Computed properties of Sc3Hf2N4 (R-3m)

This crystal was modelled from Sc3Zr2N4 (R-3m; itself a constructed crystal) by replacing Zr by Hf.

The geometry is from r2SCAN (our DFT code, 500 eV cutoff) under symmetry constraints. Values from the hybrid HSE06 (our DFT code), PBEsol (our DFT code) and the machine-learned potential PET-OMAD-S follow a separate relaxation.

Computing times, on virtual CPUs of a shared AMD EPYC server
Method | k-points | One run
r2SCAN (our DFT code) | 12×12×12 | 2.2 min on 1 CPU
r2SCAN (VASP) | 12×12×12 | not given
PBEsol (our DFT code) | 12×12×12 | 88 s on 1 CPU
r2SCAN+SOC (our DFT code) | 12×12×12 | 2.4 min on 4 CPUs
HSE06 (our DFT code) | 11×11×11 | 60 s on 16 CPUs
PET-OMAD-S | n/a | under 1 s on 1 CPU
One run is the wall time to compute the 9-atom cell from scratch, at fixed geometry with those k-points, plus any analysis of its bands, orbitals and charges, which differs between methods.

HSE06 tends to make a metal's bands too wide and its moments too large, so a GGA is often nearer to measurement. The density of states is a broadened average over interpolated bands, and can be 20% or more from the value at the Fermi level itself.

Property | r2SCAN | HSE06 | PBEsol | PET-OMAD-S
Formation energy (eV/atom) | −1.881 | −1.778 | −1.834 | −1.877
Volume per atom (Å³) | 12.92 | 12.86 | 12.66 | 12.59
Bulk modulus (GPa) | n/a | n/a | n/a | 167
Density of states at E_F (states/eV per atom) | 0.32 | 0.24 | 0.32 | n/a
Highest phonon at Γ (cm⁻¹) | n/a | n/a | 582 | 579

It has no band gap in r2SCAN, and the states at the Fermi level are mainly Sc d and Hf d. It has none in HSE06 either.

At 0 K, PBEsol finds no imaginary vibration at the zone centre.

The crystal is trigonal (R-3m). Its primitive cell in POSCAR format:
Sc3Hf2N4
1.0
-3.1979 0 0
1.599 -2.7695 0
1.599 0.9232 13.1249
N Sc Hf
4 3 2
Direct
0.1976 0.0988 0.2963
0.8024 0.9012 0.7037
0.6003 0.3002 0.9005
0.3997 0.6998 0.0995
0 0 0
0.4062 0.2031 0.6093
0.5938 0.7969 0.3907
0.7996 0.3998 0.1993
0.2004 0.6002 0.8007